Relaxed structures from a DFT study of an N vacancy near the interface of Si3N4 on Si(001)

They can include metastable forms and reference structures, such as a clean host or a free molecule. Learned potentials proposed many of the starting structures, and made any amorphous part.

A periodic cell (H18N71Si163, charge +1), relaxed in r2SCAN:
252
Lattice="11.5491 0 0 0 11.5491 0 0.5542 0.4135 28.1478" pbc="T T T"
N 6.863 3.537 0.017
Si 6.57 8.958 0.047
N 11.396 5.02 0.081
N 6.556 10.647 0.122
H 0.104 5.983 0.262
N 4.037 3.947 0.481
N 4.159 0.221 0.576
Si 9.72 0.457 0.81
Si 9.922 4.545 0.967
Si 9.725 8.473 0.969
Si 2.475 3.459 1.141
Si 5.649 3.802 1.212
Si 2.544 11.524 1.225
Si 2.814 7.722 1.323
Si 5.646 11.415 1.418
Si 5.212 7.832 1.54
Si 9.969 2.367 2.22
Si 2.122 5.661 2.342
Si 9.764 6.381 2.365
Si 5.886 5.808 2.508
Si 9.634 10.201 2.49
Si 5.993 1.918 2.575
Si 2.161 9.637 2.566
Si 2.262 1.802 2.7
Si 5.716 9.672 2.93
Si 8.035 2.157 3.725
Si 0.179 6.046 3.694
Si 0.2 2.142 3.789
Si 7.872 6.045 3.77
Si 0.101 9.875 3.767
Si 3.965 5.766 3.887
Si 7.823 9.84 3.954
Si 4.143 1.926 4.051
Si 3.836 9.728 4.216
Si 0.179 4.101 5.109
Si 7.924 4.072 5.116
Si 0.164 7.914 5.136
Si 0.163 0.216 5.192
Si 7.889 0.263 5.225
Si 7.849 7.878 5.243
Si 4.041 3.92 5.302
Si 3.946 7.694 5.322
Si 4.001 0.115 5.491
Si 9.824 4.045 6.513
Si 9.807 7.844 6.547
Si 9.806 0.167 6.596
Si 2.057 4.019 6.565
Si 6.015 4.021 6.562
Si 2.013 7.831 6.613
Si 5.929 7.83 6.607
Si 2.008 0.192 6.688
Si 6.008 0.176 6.685
Si 9.804 2.136 7.912
Si 9.809 5.933 7.93
Si 9.804 9.753 7.94
Si 2.029 2.14 7.99
Si 5.97 2.135 7.983
Si 2.045 5.917 7.963
Si 5.964 5.918 7.966
Si 5.971 9.75 7.985
Si 2.055 9.754 7.971
Si 3.999 2.14 9.297
Si 7.906 2.131 9.316
Si 4 5.943 9.289
Si 7.892 5.927 9.312
Si 11.699 5.912 9.34
Si 7.898 9.724 9.342
Si 11.703 9.728 9.349
Si 4.004 9.759 9.301
Si 11.671 2.132 9.351
Si 3.996 0.166 10.593
Si 7.906 0.169 10.611
Si 11.693 11.703 10.628
Si 7.888 4.042 10.717
Si 11.697 4.039 10.747
Si 3.992 4.055 10.683
Si 4.001 7.835 10.698
Si 7.878 7.798 10.734
Si 11.708 7.8 10.743
Si 5.946 11.709 11.893
Si 2.075 0.183 11.955
Si 5.921 4.06 12.032
Si 9.803 11.667 12.011
Si 9.793 4.047 12.122
Si 2.095 4.063 12.091
Si 2.095 7.819 12.115
Si 5.919 7.806 12.078
Si 9.79 7.767 12.123
Si 5.917 2.065 13.245
Si 2.122 2.086 13.345
Si 9.821 2.054 13.344
Si 2.035 9.838 13.332
Si 5.974 9.825 13.28
Si 9.761 9.739 13.378
Si 5.893 5.9 13.534
Si 2.109 5.914 13.588
Si 9.786 5.899 13.615
Si 7.829 1.964 14.541
Si 4.025 9.936 14.544
Si 4.056 2.073 14.683
Si 11.775 2.061 14.709
Si 7.833 9.703 14.721
Si 11.67 9.792 14.728
Si 7.79 5.85 14.94
Si 4.02 5.903 15.042
Si 11.749 5.946 15.009
Si 7.801 3.719 16.034
Si 4.043 8.152 15.975
Si 7.845 11.682 15.976
Si 4.045 11.74 16.068
Si 11.63 11.72 16.078
Si 7.714 7.845 16.225
Si 11.688 3.89 16.262
Si 11.75 7.997 16.259
Si 4.098 3.739 16.369
H 9.586 9.87 17.098
Si 9.668 0.721 17.343
Si 9.68 3.18 17.29
Si 2.061 11.668 17.349
Si 2.037 3.072 17.382
Si 9.682 8.394 17.366
Si 2.262 8.582 17.395
Si 6.007 11.618 17.418
Si 5.784 8.431 17.5
Si 6.124 3.142 17.621
N 5.997 10.044 18.216
N 2.153 10.169 18.261
N 1.856 1.63 18.369
N 6.23 1.497 18.462
N 2.54 7.279 18.521
N 5.402 7.201 18.676
N 9.502 4.086 18.81
N 6.412 4.295 18.924
H 6.196 6.631 18.949
H 6.712 10.009 18.951
H 11.357 7.451 19.078
Si 10.998 4.87 19.404
Si 3.932 6.651 19.38
N 3.672 4.89 19.457
N 11.178 10.056 19.516
Si 10.048 11.369 19.518
Si 1.184 7.29 19.594
Si 7.988 4.127 19.653
Si 9.856 8.889 19.663
Si 1.31 10.174 19.81
Si 1.069 1.569 19.972
H 10.318 2.023 19.977
N 10.923 1.213 20.073
Si 6.366 1.667 20.232
Si 5.138 4.194 20.165
N 8.854 10.293 20.262
N 1.012 3.32 20.473
N 7.726 2.676 20.614
Si 2.277 4.671 20.56
N 1.611 8.708 20.56
N 4.985 2.603 20.688
N 1.616 6.238 20.827
N 1.709 11.618 20.752
H 4.028 10.226 20.898
N 8.259 5.137 21.044
N 9.259 7.871 20.972
N 4.052 7.076 21.14
H 6.141 8.638 21.096
N 10.8 5.175 21.168
H 6.491 5.638 21.455
Si 2.511 7.664 21.535
N 6.019 0.569 21.552
N 5.674 5.047 21.566
Si 8.367 9.315 21.636
Si 9.473 6.239 21.656
N 6.642 9.255 21.731
Si 8.326 3.643 21.928
Si 11.327 3.643 21.854
N 4.01 10.396 21.905
N 3.121 4.387 21.996
Si 4.892 1.782 22.208
N 9.865 2.876 22.235
Si 2.683 11.478 22.247
Si 4.282 5.703 22.252
Si 5.713 10.584 22.319
N 3.187 1.566 22.467
H 11.609 8.817 22.547
H 11.051 11.537 22.789
Si 2.528 3.086 22.943
N 0.815 3.085 23.111
N 11.309 7.998 23.064
N 2.415 8.052 23.118
N 8.969 9.577 23.265
N 9.247 6.473 23.395
N 8.056 3.827 23.635
N 8.258 0.978 23.818
N 5.468 2.077 23.839
Si 9.179 2.435 23.78
Si 9.815 8.116 23.841
N 2.089 10.819 23.788
N 10.906 11.541 23.796
N 4.242 5.959 23.948
Si 1.097 7.439 23.956
N 6.075 10.851 24.019
N 1.355 5.798 24.11
H 4.461 7.923 24.245
Si 9.243 11.114 24.186
Si 2.683 9.24 24.307
Si 6.625 0.917 24.447
N 3.051 3.53 24.481
Si 8.402 5.336 24.457
H 0.607 5.287 24.576
N 4.325 8.837 24.668
Si 12.001 2.77 24.767
Si 2.831 5.231 24.778
Si 0.807 11.545 24.765
N 7.05 6.291 24.894
N 10.305 2.536 24.985
Si 4.479 2.807 25.114
Si 5.506 5.646 25.055
N 1.422 8.446 25.335
Si 5.578 9.778 25.29
N 1.305 1.503 25.479
N 10.107 8.411 25.562
N 5.24 4.153 25.828
N 11.961 4.083 25.873
N 8.82 10.863 25.857
N 9.124 4.88 25.981
N 11.89 10.73 26.142
N 6.596 1.026 26.192
Si 10.316 3.714 26.202
N 3.938 1.713 26.318
N 7.001 8.848 26.274
Si 11.675 9.05 26.267
Si 6.793 7.085 26.45
Si 8.83 9.247 26.356
N 2.812 5.385 26.513
N 4.765 10.574 26.527
N 5.213 6.538 26.594
Si 2.309 1.722 26.914
Si 8.013 0.404 27.042
Si 5.056 0.627 27.007
H 4.06 10.029 27.006
Si 1.418 4.577 27.149
Si 4.44 5.094 27.1
H 10.256 3.221 27.575
Si 8.597 5.074 27.659
N 7.828 6.587 27.679
Si 12.001 11.086 27.824
N 9.044 1.336 27.915
N 2.068 3.184 27.915
H 2.988 8.317 28.039
N 11.613 9.259 28.029
N 2.038 11.893 27.976
H 7.753 2.981 28.115
H 8.422 7.311 28.071
N 8.852 9.019 28.064

A periodic cell (H18N71Si163, charge +3), relaxed in r2SCAN:
252
Lattice="11.5491 0 0 0 11.5491 0 0.5542 0.4135 28.1478" pbc="T T T"
N 6.829 3.528 0.009
Si 6.551 8.955 0.048
N 11.377 5.024 0.064
N 6.555 10.648 0.121
H 0.049 6.004 0.201
N 4.009 3.939 0.422
N 4.151 0.242 0.561
Si 9.703 0.454 0.791
Si 9.905 4.551 0.956
Si 9.705 8.461 0.966
Si 2.454 3.473 1.115
Si 5.607 3.803 1.188
Si 2.545 11.542 1.231
Si 2.802 7.741 1.334
Si 5.638 11.428 1.401
Si 5.201 7.839 1.55
Si 9.953 2.367 2.233
Si 2.117 5.678 2.354
Si 9.759 6.381 2.385
Si 5.87 5.806 2.507
Si 9.621 10.191 2.501
Si 5.981 1.932 2.577
Si 2.156 9.65 2.591
Si 2.264 1.832 2.707
Si 5.71 9.683 2.933
Si 8.024 2.165 3.735
Si 0.178 6.049 3.704
Si 0.201 2.149 3.793
Si 7.863 6.045 3.775
Si 0.089 9.889 3.774
Si 3.961 5.769 3.898
Si 7.811 9.858 3.967
Si 4.143 1.936 4.059
Si 3.834 9.748 4.229
Si 0.184 4.11 5.132
Si 7.929 4.08 5.136
Si 0.167 0.229 5.211
Si 7.896 0.277 5.246
Si 0.168 7.926 5.157
Si 4.051 3.927 5.324
Si 3.966 7.698 5.335
Si 7.854 7.884 5.255
Si 4.011 0.124 5.513
Si 9.834 4.053 6.534
Si 9.814 0.181 6.617
Si 2.07 4.029 6.584
Si 6.029 4.028 6.583
Si 5.942 7.843 6.626
Si 2.027 7.856 6.624
Si 9.812 7.859 6.564
Si 2.017 0.205 6.704
Si 6.02 0.185 6.706
Si 9.826 2.146 7.941
Si 2.053 2.149 8.009
Si 5.991 2.14 8.006
Si 2.076 5.934 7.976
Si 5.982 5.925 7.985
Si 9.826 5.946 7.953
Si 2.09 9.773 7.995
Si 5.996 9.759 8.008
Si 9.827 9.77 7.966
Si 4.024 2.149 9.316
Si 7.928 2.142 9.34
Si 7.911 5.939 9.335
Si 4.026 5.956 9.309
Si 4.038 9.77 9.332
Si 11.701 2.146 9.371
Si 11.727 5.933 9.353
Si 7.922 9.734 9.37
Si 11.732 9.741 9.37
Si 4.044 0.183 10.622
Si 7.942 0.179 10.635
Si 11.748 0.171 10.647
Si 7.912 4.05 10.74
Si 4.022 4.061 10.699
Si 4.042 7.842 10.723
Si 11.746 4.057 10.759
Si 7.911 7.806 10.763
Si 11.758 7.816 10.764
Si 5.991 0.199 11.934
Si 2.127 0.196 11.987
Si 9.849 11.688 12.019
Si 2.139 4.07 12.12
Si 5.945 4.069 12.058
Si 9.833 4.065 12.124
Si 2.145 7.814 12.147
Si 5.954 7.81 12.116
Si 9.838 7.765 12.141
Si 5.956 2.097 13.313
Si 9.905 2.077 13.343
Si 6.011 9.848 13.292
Si 2.179 2.096 13.381
Si 2.092 9.839 13.351
Si 9.819 9.751 13.368
Si 2.179 5.915 13.628
Si 5.93 5.893 13.571
Si 9.862 5.898 13.637
Si 7.919 2.033 14.56
Si 4.076 9.965 14.588
Si 11.826 2.072 14.735
Si 7.886 9.741 14.708
Si 11.721 9.767 14.733
Si 4.094 2.114 14.767
Si 7.854 5.846 14.943
Si 4.078 5.883 15.125
Si 11.831 5.877 15.057
Si 7.903 11.73 15.948
Si 4.135 8.172 16.004
Si 7.997 3.756 16.107
Si 11.65 11.704 16.057
Si 4.032 11.764 16.13
Si 7.774 7.864 16.17
Si 11.833 7.955 16.248
Si 0.388 3.811 16.34
Si 4.135 3.714 16.51
H 9.628 9.795 17.154
Si 9.739 8.303 17.326
Si 9.714 0.714 17.353
Si 9.917 3.232 17.38
Si 2.336 8.611 17.402
Si 2.007 11.657 17.427
Si 6.052 11.697 17.388
Si 5.91 8.529 17.511
Si 6.267 3.225 17.627
Si 2.176 3.093 17.925
N 6.101 10.143 18.2
N 2.086 10.141 18.308
N 6.297 1.554 18.444
N 1.704 1.464 18.525
N 2.773 7.41 18.565
N 5.653 7.43 18.842
N 9.837 4.158 18.937
N 6.692 4.354 18.937
H 6.394 6.738 18.931
H 6.853 10.11 18.902
H 11.582 7.548 18.975
N 4.087 5.09 19.355
Si 4.148 6.804 19.377
Si 1.358 7.194 19.524
N 11.086 9.887 19.52
Si 9.914 11.168 19.467
N 1.193 5.497 19.567
Si 9.793 8.699 19.634
Si 8.242 4.113 19.689
Si 1.19 10.044 19.826
Si 2.546 4.403 19.88
Si 11.319 4.554 19.876
Si 0.771 1.381 20.03
Si 6.412 1.686 20.189
Si 5.417 4.335 20.169
N 8.718 10.085 20.157
N 10.669 0.92 20.259
H 10.041 1.714 20.341
N 0.545 3.067 20.505
N 7.824 2.615 20.6
N 1.626 8.587 20.605
N 5.127 2.73 20.701
H 4.017 10.447 20.734
N 1.524 11.47 20.835
H 6.216 8.748 20.869
N 9.266 7.757 21.015
N 8.345 5.056 21.131
N 3.861 7.116 21.102
N 5.87 0.494 21.44
N 10.906 5.126 21.458
N 2.937 4.381 21.643
N 5.655 5.178 21.645
Si 2.996 8.472 21.61
Si 8.351 9.207 21.627
H 6.389 5.872 21.698
N 6.606 9.165 21.718
N 3.874 10.176 21.719
Si 9.526 6.166 21.763
Si 11.231 3.479 22.005
Si 8.295 3.571 21.991
Si 4.866 1.787 22.125
Si 4.087 5.692 22.125
Si 2.555 11.474 22.236
N 3.153 1.546 22.277
N 9.781 2.744 22.346
Si 5.723 10.52 22.274
H 11.541 8.759 22.404
Si 2.465 3.102 22.735
H 11.017 11.578 22.806
N 11.307 8.012 23.045
N 0.799 2.959 23.146
N 2.461 8.233 23.134
N 8.944 9.534 23.253
N 9.257 6.449 23.471
N 7.995 3.793 23.697
N 8.208 0.927 23.831
N 5.414 2.007 23.779
N 4.135 5.96 23.845
N 2.122 10.874 23.842
N 10.887 11.515 23.815
Si 9.104 2.396 23.88
Si 1.147 7.49 23.854
Si 9.824 8.092 23.853
N 1.368 5.831 23.965
N 6.026 10.803 23.969
Si 9.222 11.074 24.178
N 3.062 3.526 24.266
H 0.537 5.332 24.252
H 4.394 7.91 24.321
Si 6.575 0.876 24.419
Si 2.666 9.287 24.446
Si 8.354 5.322 24.483
Si 2.776 5.194 24.692
N 4.307 8.832 24.739
Si 11.972 2.745 24.799
Si 0.785 11.557 24.788
Si 5.429 5.655 24.943
N 6.991 6.29 24.851
Si 4.431 2.798 25.012
N 10.268 2.508 25.052
N 1.401 8.414 25.336
Si 5.576 9.769 25.309
N 1.272 1.503 25.532
N 10.1 8.402 25.57
N 5.194 4.148 25.721
N 11.934 4.114 25.826
N 8.802 10.838 25.856
N 9.084 4.881 26.005
N 6.569 1.007 26.162
Si 10.3 3.74 26.212
N 11.905 10.705 26.152
N 3.904 1.753 26.288
N 6.971 8.839 26.275
Si 11.657 9.026 26.271
N 2.779 5.321 26.429
Si 6.724 7.065 26.41
Si 8.812 9.223 26.358
N 5.138 6.527 26.515
N 4.742 10.606 26.511
Si 2.287 1.731 26.932
Si 5.022 0.664 26.98
Si 4.411 5.06 27.016
H 4.065 10.05 27.018
Si 7.996 11.944 27.018
Si 1.384 4.58 27.112
H 10.287 3.288 27.608
Si 8.549 5.084 27.666
N 7.741 6.577 27.663
Si 11.997 11.071 27.83
N 9.032 1.334 27.895
N 2.022 3.196 27.918
N 11.597 9.244 28.036
N 2.027 11.9 27.998
H 7.726 2.974 28.105
H 8.329 7.31 28.053
H 2.975 8.335 28.05
N 8.829 8.994 28.068

A periodic cell (H18N71Si163, charge +3), relaxed in r2SCAN:
252
Lattice="11.5491 0 0 0 11.5491 0 0.5542 0.4135 28.1478" pbc="T T T"
N 6.884 3.54 0.025
Si 6.582 8.96 0.033
N 11.43 4.998 0.113
N 6.591 10.653 0.141
H 0.091 5.983 0.232
N 4.052 3.93 0.488
N 4.177 0.215 0.587
Si 9.748 0.431 0.81
Si 9.738 8.466 0.948
Si 9.941 4.529 0.962
Si 2.493 3.438 1.135
Si 5.664 3.799 1.212
Si 2.562 11.523 1.224
Si 2.824 7.722 1.324
Si 5.665 11.413 1.421
Si 5.226 7.834 1.534
Si 9.975 2.351 2.248
Si 2.137 5.661 2.353
Si 9.773 6.377 2.381
Si 5.894 5.809 2.509
Si 9.647 10.167 2.518
Si 6.01 1.918 2.587
Si 2.168 9.628 2.582
Si 2.277 1.802 2.719
Si 5.726 9.66 2.939
Si 8.045 2.15 3.743
Si 0.191 6.03 3.693
Si 0.218 2.132 3.801
Si 7.881 6.04 3.773
Si 0.109 9.87 3.777
Si 3.979 5.759 3.893
Si 7.823 9.844 3.967
Si 4.16 1.924 4.059
Si 3.842 9.736 4.222
Si 0.187 4.099 5.129
Si 7.932 4.072 5.131
Si 0.171 0.212 5.212
Si 7.902 0.263 5.246
Si 0.17 7.906 5.152
Si 4.051 3.917 5.317
Si 3.966 7.685 5.327
Si 7.859 7.872 5.255
Si 4.013 0.111 5.507
Si 9.833 4.039 6.526
Si 9.815 0.164 6.611
Si 2.07 4.014 6.578
Si 6.028 4.017 6.573
Si 2.025 7.835 6.614
Si 5.94 7.83 6.615
Si 9.813 7.843 6.557
Si 2.018 0.191 6.698
Si 6.019 0.172 6.698
Si 9.813 2.131 7.928
Si 9.815 5.931 7.941
Si 2.038 2.136 8.002
Si 5.978 2.129 7.994
Si 2.059 5.917 7.969
Si 5.969 5.914 7.974
Si 5.981 9.747 7.994
Si 2.07 9.755 7.979
Si 9.815 9.754 7.954
Si 4.009 2.137 9.304
Si 7.913 2.128 9.325
Si 4.01 5.944 9.295
Si 7.899 5.927 9.318
Si 11.708 5.916 9.343
Si 7.905 9.72 9.349
Si 4.016 9.752 9.308
Si 11.681 2.128 9.359
Si 11.713 9.724 9.355
Si 4.006 0.161 10.595
Si 7.912 0.164 10.615
Si 11.706 11.701 10.632
Si 7.892 4.038 10.72
Si 11.708 4.038 10.747
Si 3.998 4.052 10.684
Si 4.011 7.833 10.703
Si 7.887 7.798 10.739
Si 11.723 7.801 10.748
Si 5.952 11.706 11.899
Si 2.087 0.179 11.959
Si 5.926 4.06 12.034
Si 9.81 11.662 12.01
Si 9.8 4.047 12.12
Si 2.104 4.062 12.092
Si 2.108 7.814 12.121
Si 5.929 7.802 12.081
Si 9.801 7.765 12.126
Si 5.921 2.066 13.246
Si 2.129 2.084 13.343
Si 9.827 2.051 13.336
Si 2.045 9.834 13.332
Si 5.984 9.819 13.28
Si 9.773 9.738 13.377
Si 5.902 5.898 13.535
Si 2.119 5.911 13.59
Si 9.797 5.897 13.614
Si 7.834 1.961 14.543
Si 4.036 9.932 14.549
Si 4.059 2.078 14.693
Si 11.778 2.057 14.701
Si 7.844 9.699 14.723
Si 11.683 9.788 14.731
Si 7.8 5.846 14.941
Si 4.03 5.9 15.046
Si 11.76 5.942 15.011
Si 7.813 3.718 16.035
Si 4.056 8.147 15.974
Si 7.861 11.678 15.974
Si 4.06 11.739 16.067
Si 11.641 11.721 16.074
Si 7.73 7.841 16.223
Si 11.696 3.882 16.253
Si 11.762 7.994 16.259
Si 4.113 3.746 16.377
H 9.595 9.867 17.089
Si 9.683 0.718 17.347
Si 9.692 3.177 17.29
Si 2.046 3.074 17.389
Si 9.696 8.393 17.369
Si 2.277 8.58 17.398
Si 6.021 11.616 17.424
Si 2.075 11.668 17.352
Si 5.797 8.426 17.502
Si 6.138 3.139 17.627
N 6.006 10.04 18.212
N 2.161 10.168 18.257
N 1.867 1.631 18.368
N 6.244 1.494 18.463
N 2.555 7.277 18.521
N 5.417 7.194 18.672
N 9.519 4.083 18.808
N 6.426 4.291 18.925
H 6.21 6.619 18.939
H 6.685 10.004 18.98
H 11.371 7.432 19.073
Si 11.019 4.854 19.408
Si 3.947 6.646 19.381
N 3.686 4.884 19.459
N 11.19 10.053 19.514
Si 10.06 11.366 19.524
Si 1.198 7.285 19.596
Si 8.004 4.124 19.654
Si 9.866 8.888 19.666
Si 1.321 10.171 19.813
Si 1.081 1.565 19.979
H 10.329 2.021 19.984
N 10.936 1.21 20.074
Si 6.383 1.663 20.238
Si 5.153 4.19 20.169
N 8.866 10.292 20.266
N 1.027 3.313 20.482
N 7.743 2.672 20.614
Si 2.292 4.666 20.566
N 1.624 8.704 20.561
N 5 2.599 20.69
N 1.631 6.234 20.829
N 1.723 11.614 20.753
H 4.037 10.209 20.907
N 8.274 5.134 21.044
N 9.274 7.87 20.974
N 4.069 7.072 21.141
H 6.145 8.611 21.129
N 10.816 5.17 21.167
H 6.501 5.639 21.455
Si 2.527 7.659 21.535
N 6.033 0.565 21.558
N 5.689 5.042 21.571
Si 8.377 9.311 21.636
Si 9.487 6.237 21.652
N 6.653 9.252 21.734
Si 8.338 3.642 21.929
Si 11.34 3.639 21.86
N 4.022 10.39 21.912
N 3.134 4.384 22.004
Si 4.904 1.779 22.209
N 9.877 2.875 22.242
Si 2.696 11.475 22.248
Si 4.297 5.699 22.255
Si 5.725 10.58 22.32
N 3.2 1.562 22.474
H 11.624 8.802 22.53
H 11.067 11.536 22.793
Si 2.539 3.081 22.948
N 0.825 3.082 23.122
N 2.431 8.043 23.119
N 11.323 7.994 23.064
N 8.981 9.575 23.268
N 9.257 6.472 23.392
N 8.067 3.827 23.639
N 8.27 0.976 23.823
N 5.481 2.074 23.844
Si 9.188 2.435 23.782
Si 9.828 8.112 23.835
N 2.102 10.814 23.792
N 10.92 11.542 23.8
N 4.254 5.955 23.955
Si 1.111 7.431 23.952
N 6.086 10.849 24.025
N 1.366 5.791 24.119
Si 9.258 11.112 24.182
H 4.471 7.92 24.261
Si 2.695 9.234 24.303
Si 6.639 0.914 24.445
N 3.061 3.523 24.49
Si 8.412 5.34 24.451
H 0.612 5.281 24.573
N 4.334 8.835 24.682
Si 12.008 2.762 24.774
Si 2.843 5.225 24.78
Si 0.821 11.538 24.764
N 7.061 6.293 24.902
N 10.31 2.531 24.996
Si 4.493 2.803 25.113
Si 5.519 5.642 25.058
N 1.436 8.436 25.335
Si 5.588 9.778 25.291
N 1.314 1.495 25.488
N 10.121 8.403 25.562
N 5.256 4.146 25.835
N 11.967 4.071 25.894
N 8.842 10.863 25.861
N 9.135 4.891 25.983
N 11.907 10.721 26.145
N 6.617 1.022 26.2
Si 10.318 3.716 26.201
N 3.955 1.706 26.324
N 7.017 8.848 26.285
Si 11.689 9.039 26.256
Si 8.847 9.244 26.349
N 2.826 5.375 26.522
Si 6.804 7.082 26.454
N 5.226 6.531 26.608
N 4.797 10.565 26.552
Si 2.325 1.713 26.907
Si 8.036 0.401 27.035
Si 5.076 0.625 27.006
H 4.058 10.035 26.994
Si 4.454 5.084 27.1
Si 1.436 4.565 27.153
H 10.217 3.239 27.587
Si 8.609 5.083 27.652
N 7.835 6.59 27.695
Si 12.027 11.064 27.821
N 9.072 1.321 27.934
N 2.084 3.17 27.923
H 2.988 8.313 28.044
N 11.634 9.243 28.029
N 2.051 11.889 27.987
H 7.754 2.981 28.095
H 8.438 7.314 28.073
N 8.869 9.022 28.064
